Relaxed structures from a DFT study of these cases:
- a 2-atom In cluster on a free monolayer of MoS2, with one top S in 16 missing
- a single In adatom on a free monolayer of MoS2, with one top S in 16 missing
- a 3-atom In cluster on a free monolayer of MoS2, with one top S in 16 missing
- a 4-atom In cluster on a free monolayer of MoS2, with one top S in 16 missing
- a 5-atom In cluster on a free monolayer of MoS2, with one top S in 16 missing
- a 6-atom In cluster on a free monolayer of MoS2, with one top S in 16 missing

They can include metastable forms and reference structures, such as a clean host or a free molecule. Learned potentials proposed many of the starting structures, and made any amorphous part.

A slab (In6Mo16S31), relaxed in r2SCAN+rVV10 with the first atom held:
53
Lattice="12.6927 0 0 -6.3464 10.9922 0 0 0 21.7" pbc="T T F"
S 1.587 0.916 2.052
S 11.103 0.914 2.035
S 4.723 6.368 2.045
S 3.135 9.115 2.021
S 4.747 0.904 2.071
S 7.913 0.905 2.053
S -0.013 3.646 2.066
S 3.16 3.647 2.075
S 6.328 3.65 2.077
S 9.503 3.649 2.065
S -1.607 6.384 2.065
S 1.555 6.369 2.051
S 7.935 6.389 2.052
S -3.168 9.126 2.053
S -0.026 9.129 2.051
S 6.355 9.137 2.08
Mo 4.724 10.046 3.546
Mo 0.001 1.809 3.61
Mo 3.164 1.822 3.63
Mo 6.337 1.813 3.626
Mo 9.504 1.81 3.609
Mo -1.603 4.558 3.626
Mo 1.571 4.556 3.631
Mo 4.741 4.556 3.637
Mo 7.922 4.565 3.623
Mo -3.182 7.311 3.624
Mo -0.016 7.298 3.616
Mo 3.135 7.288 3.602
Mo 6.316 7.287 3.576
Mo -4.734 10.07 3.589
Mo -1.595 10.053 3.615
Mo 1.563 10.054 3.589
S 11.108 0.837 5.122
S 3.177 9.139 5.122
S 1.571 0.874 5.179
S 4.752 0.891 5.178
S 7.928 0.882 5.166
S -0.021 3.631 5.181
S 3.155 3.646 5.192
S 6.341 3.646 5.183
S 9.504 3.638 5.177
S -1.604 6.392 5.179
S 1.564 6.393 5.178
S 4.743 6.431 5.164
S 7.9 6.421 5.172
S -3.194 9.141 5.177
S -0.005 9.137 5.168
In 6.356 9.159 5.78
In 1.054 2.161 7.69
In 11.187 0.321 7.837
In 2.444 9.418 7.811
In 4.692 7.357 7.895
In 6.88 9.274 8.637

A slab (In6Mo16S31), relaxed in r2SCAN+rVV10 with the first atom held:
53
Lattice="12.6927 0 0 -6.3464 10.9922 0 0 0 21.7" pbc="T T F"
S 1.587 0.916 2.052
S 4.766 0.905 2.046
S 7.932 0.914 2.041
S 11.114 0.937 2.038
S 3.17 3.661 2.036
S -0.008 9.145 2.047
S 3.154 9.138 2.032
S 0 3.668 2.051
S 6.357 3.659 2.05
S 9.525 3.67 2.051
S -1.599 6.413 2.07
S 1.577 6.404 2.053
S 4.767 6.408 2.064
S 7.942 6.415 2.081
S -3.169 9.138 2.065
S 6.357 9.144 2.132
Mo 0.008 1.842 3.605
Mo 3.186 1.834 3.593
Mo 6.351 1.824 3.603
Mo 9.512 1.838 3.599
Mo -1.583 4.577 3.617
Mo 1.589 4.572 3.607
Mo 4.756 4.558 3.595
Mo 7.942 4.567 3.614
Mo -3.173 7.326 3.641
Mo -0.006 7.325 3.617
Mo 3.169 7.315 3.599
Mo 6.349 7.294 3.643
Mo -4.726 10.087 3.616
Mo -1.579 10.069 3.607
Mo 1.573 10.074 3.595
Mo 4.722 10.09 3.569
S 11.113 0.904 5.133
S 3.179 9.153 5.127
S 1.607 0.925 5.163
S 4.764 0.913 5.156
S 7.935 0.908 5.155
S 0.005 3.661 5.169
S 3.179 3.656 5.156
S 6.346 3.651 5.158
S 9.525 3.654 5.171
S -1.58 6.403 5.18
S 1.589 6.408 5.162
S 4.746 6.377 5.181
S 7.934 6.389 5.194
S -3.164 9.17 5.186
S 0.002 9.159 5.167
In 6.313 9.212 5.733
In 3.203 5.794 7.665
In 6.347 7.046 7.708
In -4.429 10.526 7.681
In 11.691 0.552 7.812
In 3.825 9.001 7.773

A slab (In6Mo16S31), relaxed in r2SCAN+rVV10 with the first atom held:
53
Lattice="12.6927 0 0 -6.3464 10.9922 0 0 0 21.7" pbc="T T F"
S 1.587 0.916 2.052
S 4.768 0.924 2.03
S 7.94 0.924 2.029
S 11.127 0.929 2.036
S 0.01 3.652 2.023
S 3.175 3.655 2.017
S 6.354 3.655 2.014
S 9.533 3.663 2.007
S -1.574 6.409 2.003
S 1.582 6.399 1.999
S 4.751 6.4 1.997
S 7.962 6.404 2.003
S -3.175 9.169 2.04
S 0.002 9.158 2.006
S 3.178 9.158 2.011
S 6.361 9.176 2.097
Mo 6.356 7.293 3.534
Mo 0.01 1.844 3.602
Mo 3.184 1.839 3.587
Mo 6.352 1.841 3.587
Mo 9.53 1.849 3.573
Mo -1.574 4.583 3.567
Mo 1.592 4.581 3.573
Mo 4.763 4.569 3.565
Mo 7.944 4.569 3.564
Mo -3.151 7.316 3.565
Mo 0.007 7.324 3.564
Mo 3.162 7.312 3.551
Mo -4.743 10.096 3.621
Mo -1.564 10.082 3.573
Mo 1.582 10.069 3.561
Mo 4.745 10.093 3.581
S 4.769 0.916 5.139
S 7.944 0.906 5.131
S 11.115 0.912 5.149
S 0.009 3.685 5.138
S 3.18 3.675 5.136
S 6.352 3.676 5.13
S 9.532 3.679 5.126
S -1.572 6.409 5.122
S 1.59 6.41 5.119
S 4.765 6.426 5.093
S 7.939 6.428 5.098
S 0.011 9.149 5.128
S 3.168 9.142 5.097
S -3.139 9.155 5.135
S 1.603 0.931 5.168
In 6.303 9.117 5.776
In 9.606 1.495 7.546
In -4.138 10.152 7.575
In 3.826 9.383 7.721
In 5.138 6.792 7.784
In 8.1 7.036 7.776

A slab (In6Mo16S31), relaxed in r2SCAN+rVV10 with the first atom held:
53
Lattice="12.6927 0 0 -6.3464 10.9922 0 0 0 21.7" pbc="T T F"
S 1.587 0.916 2.052
S 1.567 6.396 2.049
S 4.755 0.9 2.072
S 7.923 0.907 2.063
S 11.101 0.917 2.052
S 3.166 3.65 2.06
S 6.342 3.644 2.067
S -0.008 3.661 2.053
S 9.509 3.651 2.062
S -1.601 6.404 2.063
S 4.738 6.387 2.051
S 7.936 6.397 2.067
S -0.017 9.148 2.062
S 3.155 9.14 2.052
S -3.185 9.15 2.079
S 6.345 9.152 2.11
Mo 0.013 1.834 3.609
Mo 3.165 1.825 3.619
Mo 6.341 1.817 3.627
Mo 9.507 1.824 3.62
Mo -1.596 4.567 3.616
Mo 1.575 4.572 3.613
Mo 4.751 4.555 3.615
Mo 7.929 4.555 3.622
Mo -3.178 7.318 3.623
Mo -0.008 7.315 3.618
Mo 3.151 7.295 3.607
Mo 6.319 7.296 3.595
Mo -4.769 10.107 3.618
Mo -1.589 10.063 3.627
Mo 1.568 10.069 3.613
Mo 4.744 10.076 3.593
S 11.125 0.891 5.141
S 3.181 9.139 5.125
S 1.573 0.921 5.19
S 4.75 0.906 5.178
S 7.929 0.898 5.18
S 6.337 3.647 5.177
S 9.517 3.65 5.18
S -0.007 3.658 5.17
S 3.16 3.655 5.175
S -1.594 6.397 5.173
S 1.573 6.397 5.171
S 4.754 6.402 5.161
S 7.893 6.411 5.161
S -0.003 9.144 5.18
S -3.201 9.161 5.182
In 6.335 9.167 5.811
In -3.842 7.428 7.573
In 3.338 9.197 7.837
In 11.428 0.703 7.891
In 5.232 6.999 7.952
In 6.937 9.503 8.693

A slab (In6Mo16S31), relaxed in r2SCAN+rVV10 with the first atom held:
53
Lattice="12.6927 0 0 -6.3464 10.9922 0 0 0 21.7" pbc="T T F"
S 1.587 0.916 2.052
S 4.759 0.921 2.048
S 7.93 0.939 2.03
S 11.102 0.957 2.018
S 0 3.677 2.031
S 3.174 3.667 2.035
S 6.354 3.669 2.041
S 9.52 3.677 2.04
S -1.594 6.425 2.042
S 1.578 6.415 2.019
S 4.761 6.412 2.027
S 7.959 6.411 2.032
S -0.012 9.168 2.031
S 3.176 9.171 2.021
S -3.188 9.168 2.067
S 6.36 9.173 2.093
Mo 3.179 1.846 3.599
Mo 6.35 1.842 3.6
Mo -0.008 1.851 3.586
Mo 9.515 1.85 3.596
Mo -1.582 4.591 3.594
Mo 1.587 4.59 3.587
Mo 4.761 4.577 3.587
Mo 7.939 4.588 3.598
Mo -3.181 7.32 3.609
Mo 0.004 7.335 3.588
Mo 3.163 7.322 3.569
Mo 6.38 7.305 3.571
Mo -4.773 10.096 3.629
Mo -1.581 10.088 3.603
Mo 1.576 10.097 3.571
Mo 4.767 10.145 3.558
S 7.936 0.919 5.147
S 11.126 0.926 5.143
S 0.003 3.681 5.145
S 1.591 6.421 5.139
S 4.776 6.435 5.113
S 0.017 9.165 5.15
S 3.195 9.169 5.076
S 1.583 0.94 5.166
S 4.761 0.927 5.157
S 3.173 3.681 5.15
S 6.348 3.675 5.151
S 9.526 3.677 5.156
S -1.576 6.417 5.151
S 7.929 6.422 5.173
S -3.178 9.173 5.16
In 6.303 9.107 5.844
In -3.946 10.604 7.499
In 2.746 9.222 7.757
In 10.971 0.502 7.93
In 4.771 6.941 7.897
In 6.438 9.206 8.829

A slab (In6Mo16S31), relaxed in PBEsol with the first atom held:
53
Lattice="12.6927 0 0 -6.3464 10.9922 0 0 0 21.7" pbc="T T F"
S 1.587 0.916 2.052
S 4.765 0.908 2.043
S 7.932 0.917 2.037
S 11.114 0.94 2.038
S 0.002 3.669 2.049
S 3.166 3.662 2.032
S 6.358 3.658 2.042
S 9.528 3.671 2.046
S 1.575 6.405 2.049
S -0.008 9.147 2.042
S 3.153 9.144 2.028
S -1.6 6.417 2.068
S 4.769 6.409 2.057
S 7.943 6.418 2.075
S -3.171 9.141 2.065
S 6.358 9.148 2.129
Mo 0.008 1.844 3.599
Mo 3.184 1.838 3.583
Mo 6.351 1.826 3.591
Mo 9.512 1.841 3.589
Mo -1.582 4.579 3.605
Mo 1.59 4.575 3.599
Mo 4.755 4.558 3.579
Mo 7.943 4.568 3.598
Mo -3.173 7.327 3.633
Mo -0.006 7.327 3.605
Mo 3.167 7.318 3.585
Mo 6.35 7.293 3.625
Mo -4.725 10.091 3.607
Mo -1.577 10.072 3.595
Mo 1.572 10.076 3.584
Mo 4.719 10.094 3.557
S 4.763 0.915 5.136
S 7.935 0.911 5.135
S 11.113 0.907 5.118
S 3.18 3.664 5.141
S 6.346 3.656 5.134
S 9.524 3.658 5.149
S 1.592 6.411 5.142
S 0.003 9.162 5.146
S 3.178 9.152 5.107
S 1.606 0.928 5.151
S 0.004 3.665 5.15
S -1.578 6.404 5.16
S 4.746 6.38 5.151
S 7.932 6.385 5.172
S -3.161 9.175 5.167
In 6.309 9.205 5.697
In 3.256 5.797 7.573
In 6.368 7.037 7.635
In -4.404 10.423 7.615
In 3.872 8.973 7.74
In 11.76 0.508 7.77

A slab (In6Mo16S31), relaxed in rev-vdW-DF2 with the first atom held:
53
Lattice="12.6927 0 0 -6.3464 10.9922 0 0 0 21.7" pbc="T T F"
S 1.587 0.916 2.052
S 3.167 3.654 2.047
S 4.771 0.897 2.067
S 7.939 0.905 2.073
S 11.111 0.926 2.064
S 6.363 3.648 2.067
S -0.002 3.667 2.066
S 9.528 3.659 2.077
S -1.597 6.408 2.092
S 1.575 6.403 2.071
S 4.759 6.4 2.065
S 7.949 6.404 2.092
S -3.163 9.133 2.087
S -0.001 9.143 2.076
S 3.156 9.139 2.061
S 6.35 9.144 2.138
Mo 0.016 1.838 3.63
Mo 3.179 1.826 3.615
Mo 6.352 1.818 3.638
Mo 9.52 1.831 3.643
Mo 1.589 4.569 3.633
Mo 4.755 4.554 3.613
Mo 7.942 4.56 3.645
Mo 3.17 7.305 3.63
Mo 6.341 7.285 3.648
Mo -4.733 10.096 3.628
Mo -1.575 10.065 3.644
Mo 1.578 10.066 3.642
Mo 4.728 10.082 3.612
Mo -1.582 4.572 3.65
Mo -3.172 7.317 3.674
Mo -0.005 7.319 3.652
S 1.6 0.92 5.199
S 4.759 0.911 5.198
S 7.936 0.906 5.208
S 11.131 0.9 5.184
S 3.179 3.649 5.188
S 0.011 3.656 5.207
S 6.341 3.651 5.197
S 9.526 3.652 5.218
S -1.58 6.397 5.226
S 1.59 6.399 5.202
S 4.752 6.374 5.203
S 7.922 6.388 5.227
S 3.186 9.137 5.184
S -3.178 9.17 5.219
S 0.002 9.151 5.219
In 6.331 9.179 5.751
In 3.335 5.69 7.728
In 12.018 0.574 7.895
In 6.701 7.127 7.898
In 4.023 8.968 7.902
In -4.255 9.915 7.868

A slab (In6Mo16S31), relaxed in PBEsol with the first atom held:
53
Lattice="12.6927 0 0 -6.3464 10.9922 0 0 0 21.7" pbc="T T F"
S 1.587 0.916 2.052
S 4.758 0.902 2.067
S 7.925 0.906 2.061
S 11.102 0.916 2.057
S 6.343 3.645 2.062
S -0.008 3.663 2.051
S 3.164 3.653 2.055
S 9.512 3.653 2.059
S -1.599 6.406 2.062
S 1.569 6.401 2.052
S 4.738 6.392 2.055
S 7.933 6.401 2.067
S -0.012 9.148 2.062
S 3.155 9.14 2.059
S -3.183 9.153 2.076
S 6.346 9.155 2.119
Mo 0.014 1.837 3.6
Mo 3.167 1.828 3.606
Mo 6.343 1.818 3.615
Mo 9.507 1.827 3.611
Mo -1.595 4.569 3.607
Mo 1.576 4.574 3.603
Mo 4.752 4.556 3.604
Mo 7.93 4.556 3.61
Mo -3.175 7.321 3.615
Mo -0.008 7.316 3.611
Mo 3.152 7.298 3.607
Mo 6.321 7.296 3.593
Mo -4.759 10.107 3.61
Mo -1.586 10.064 3.616
Mo 1.568 10.07 3.61
Mo 4.737 10.076 3.591
S 11.122 0.896 5.122
S 4.754 6.396 5.146
S 7.897 6.407 5.139
S 3.178 9.142 5.12
S 1.576 0.926 5.172
S 4.75 0.908 5.157
S 7.929 0.903 5.162
S 6.338 3.648 5.156
S -0.006 3.659 5.152
S 3.16 3.655 5.154
S 9.517 3.652 5.16
S -1.596 6.399 5.16
S 1.572 6.395 5.157
S -0.005 9.146 5.163
S -3.192 9.161 5.165
In 6.346 9.174 5.785
In -3.853 7.422 7.529
In 11.558 0.721 7.829
In 3.527 9.166 7.814
In 5.374 6.955 7.89
In 7.02 9.536 8.653

A slab (In6Mo16S31), relaxed in rev-vdW-DF2 with the first atom held:
53
Lattice="12.6927 0 0 -6.3464 10.9922 0 0 0 21.7" pbc="T T F"
S 1.587 0.916 2.052
S 1.566 6.398 2.049
S 4.739 6.388 2.05
S 4.755 0.901 2.073
S 7.924 0.907 2.064
S 11.101 0.914 2.054
S 6.343 3.645 2.068
S -0.011 3.662 2.053
S 3.165 3.651 2.06
S 9.509 3.651 2.064
S -1.602 6.405 2.065
S 7.932 6.399 2.069
S -0.017 9.149 2.063
S 3.159 9.143 2.053
S -3.189 9.153 2.082
S 6.347 9.152 2.105
Mo 0.014 1.834 3.621
Mo 3.164 1.826 3.631
Mo 6.342 1.817 3.64
Mo 9.508 1.823 3.634
Mo -1.596 4.567 3.63
Mo 1.575 4.573 3.623
Mo 4.75 4.558 3.626
Mo 7.928 4.557 3.635
Mo -3.181 7.319 3.637
Mo -0.008 7.316 3.63
Mo 3.153 7.295 3.619
Mo 6.314 7.3 3.608
Mo -4.777 10.112 3.631
Mo -1.59 10.064 3.64
Mo 1.569 10.069 3.626
Mo 4.752 10.073 3.605
S 3.184 9.139 5.149
S 1.571 0.925 5.216
S 4.749 0.907 5.203
S 7.929 0.898 5.205
S 11.127 0.89 5.163
S 6.335 3.648 5.201
S 9.516 3.65 5.204
S -0.006 3.658 5.193
S 3.159 3.656 5.197
S -1.594 6.399 5.197
S 1.574 6.397 5.194
S 4.749 6.403 5.184
S 7.891 6.411 5.185
S -0.003 9.145 5.204
S -3.202 9.164 5.204
In 6.34 9.162 5.867
In -3.764 7.395 7.64
In 3.224 9.207 7.922
In 11.391 0.743 7.972
In 5.177 6.97 8.032
In 6.952 9.509 8.758
